Relaxed crystal structures

Zn2Ni3F12 (R-3), relaxed in r2SCAN+U:
{"group": "R-3", "cell": {"a": 4.989, "c": 26.489}, "sites": [["Ni", "3a", 0, 0, 0], ["Ni", "6c", 0, 0, 0.1658], ["Zn", "6c", 0, 0, 0.4136], ["F", "18f", 0.0263, 0.307, 0.0385], ["F", "18f", 0.3383, 0.3368, 0.1251]]}

Ca2Ni3F12 (R-3), relaxed in r2SCAN+U:
{"group": "R-3", "cell": {"a": 5.073, "c": 29.598}, "sites": [["Ni", "3a", 0, 0, 0], ["Ni", "6c", 0, 0, 0.1664], ["Ca", "6c", 0, 0, 0.4131], ["F", "18f", 0.2914, 0.2772, 0.0348], ["F", "18f", 0.3346, 0.3206, 0.1289]]}
